Relaxed surfaces of Ba3Ge2Sn4 (P-3m1)

Miller indices refer to the conventional cell with roughly a = 4.6 Å, c = 16.7 Å. A slab's termination, or an adsorbate's site, needn't be the most stable one. Unless it was free, the lattice is the bulk crystal's, which may come from another functional.

A (01-13) slab (12 Ba, 8 Ge and 16 Sn atoms), relaxed in r2SCAN:
36
Lattice="4.5557 0 0 -2.2779 20.4414 0 0 0 26.1292" pbc="T T F"
Sn 0 4.528 7.673
Sn 2.278 11.801 7.973
Ba 2.278 1.832 8.13
Sn 2.278 6.191 8.178
Ba 0 8.912 8.172
Ge 0 18.153 8.18
Ba 2.278 15.659 8.415
Sn 2.278 19.616 8.609
Ge 0 13.117 8.773
Sn 2.278 7 11.103
Ba 0 4.369 11.239
Ge 0 0.122 11.274
Sn 0 14.058 11.401
Ba 2.278 11.348 11.533
Ba 0 18.089 11.544
Sn 0 8.71 11.637
Sn 2.278 1.708 11.669
Ge 2.278 15.644 11.783
Ge 2.278 2.512 14.346
Sn 0 9.447 14.493
Sn 2.278 16.448 14.46
Ba 0 0.067 14.586
Ba 2.278 6.809 14.596
Sn 0 4.099 14.728
Ba 0 13.788 14.891
Ge 0 18.035 14.856
Sn 2.278 11.157 15.026
Ge 0 5.04 17.357
Sn 0 18.982 17.52
Ba 2.278 2.498 17.715
Ge 0 0.004 17.949
Ba 0 9.245 17.957
Sn 2.278 11.966 17.952
Ba 2.278 16.325 17.999
Sn 2.278 6.355 18.157
Sn 0 13.629 18.456

A (10-13) slab (12 Ba, 8 Ge and 16 Sn atoms), relaxed in r2SCAN:
36
Lattice="4.5557 0 0 2.2779 20.4414 0 0 0 27.3339" pbc="T T F"
Sn 4.556 8.599 7.863
Sn 2.278 15.3 8.272
Ge 2.278 1.666 8.352
Ba 4.556 4.578 8.698
Ba 2.278 11.69 8.794
Ba 4.556 18.317 8.969
Sn 2.278 8.007 9.46
Sn 4.556 0.942 9.637
Ge 4.556 14.87 9.797
Sn 2.278 5.619 11.096
Sn 4.556 12.595 11.326
Ge 2.278 19.165 11.267
Ba 4.556 9.133 11.941
Ba 2.278 2.222 12.054
Ba 2.278 15.884 12.099
Sn 4.556 5.738 12.865
Sn 4.556 19.236 12.916
Ge 2.278 12.614 12.961
Sn 2.278 10.225 14.418
Ge 4.556 16.847 14.373
Sn 4.556 3.281 14.469
Ba 4.556 13.576 15.235
Ba 2.278 6.797 15.28
Ba 2.278 20.327 15.392
Sn 2.278 16.865 16.008
Ge 4.556 10.295 16.067
Sn 2.278 3.4 16.238
Ge 2.278 14.59 17.537
Sn 4.556 8.077 17.697
Sn 2.278 1.012 17.874
Ba 2.278 11.143 18.365
Ba 4.556 17.771 18.54
Ba 4.556 4.441 18.636
Ge 2.278 7.353 18.981
Sn 4.556 14.16 19.062
Sn 4.556 0.42 19.471

A (01-12) slab (18 Ba, 12 Ge and 24 Sn atoms), relaxed in r2SCAN:
54
Lattice="4.5557 0 0 0 36.8793 0 0 0 26.4977" pbc="T T F"
Ge 2.278 21.408 7.619
Ge 2.278 2.276 8.437
Ba 0 36.849 8.358
Sn 0 22.117 8.871
Ba 2.278 24.974 8.853
Sn 0 27.599 9.031
Ba 2.278 6.24 9.067
Sn 0 8.936 9.138
Sn 0 3.597 9.199
Sn 2.278 29.157 9.738
Sn 2.278 10.503 9.845
Ba 0 13.184 10.198
Ba 0 31.771 10.342
Sn 2.278 15.991 10.402
Sn 2.278 34.686 10.446
Ba 2.278 19.889 11.065
Ge 0 17.286 11.245
Ge 0 22.61 11.534
Ge 0 35.909 11.537
Ba 2.278 1.58 11.774
Ge 0 4.063 12.021
Sn 2.278 24.088 12.226
Sn 2.278 5.561 12.554
Ba 0 8.294 12.637
Ba 0 26.783 12.577
Sn 2.278 10.969 12.836
Sn 2.278 29.448 12.761
Sn 0 12.535 13.661
Sn 0 30.935 13.737
Ba 2.278 15.21 13.861
Sn 0 17.944 13.944
Ba 2.278 33.6 13.921
Sn 0 36.296 14.272
Ge 2.278 19.441 14.477
Ba 0 21.925 14.724
Ge 2.278 0.895 14.964
Ge 2.278 24.475 14.96
Ge 2.278 6.219 15.253
Ba 0 3.615 15.433
Sn 0 7.513 16.096
Sn 0 25.698 16.052
Ba 2.278 28.613 16.156
Ba 2.278 10.321 16.3
Sn 0 13.002 16.653
Sn 0 31.226 16.76
Sn 2.278 19.908 17.299
Sn 2.278 14.569 17.36
Ba 0 17.265 17.43
Sn 2.278 32.785 17.466
Sn 2.278 1.388 17.627
Ba 0 35.41 17.645
Ge 0 21.229 18.061
Ba 2.278 23.534 18.14
Ge 0 2.097 18.879

A (0001) slab (6 Ba, 4 Ge and 8 Sn atoms), relaxed in r2SCAN with the first 8 atoms held:
18
Lattice="4.5557 0 0 0 7.8908 0 0 0 32.466" pbc="T T F"
Ba 0 0 13.709
Ba 2.278 3.945 13.709
Sn 0 2.63 16.02
Sn 2.278 6.576 16.02
Ge 2.278 1.315 17.06
Ge 0 5.261 17.06
Ba 0 0 19.137
Ba 2.278 3.945 19.137
Ba 0 7.863 8.372
Sn 0 2.76 10.027
Sn 2.278 6.496 10.289
Sn 2.278 1.365 11.329
Sn 0 5.227 11.438
Ge 2.278 6.58 21.175
Ge 0 2.61 21.259
Sn 0 5.354 22.202
Sn 2.278 1.17 22.404
Ba 2.278 3.936 24.117
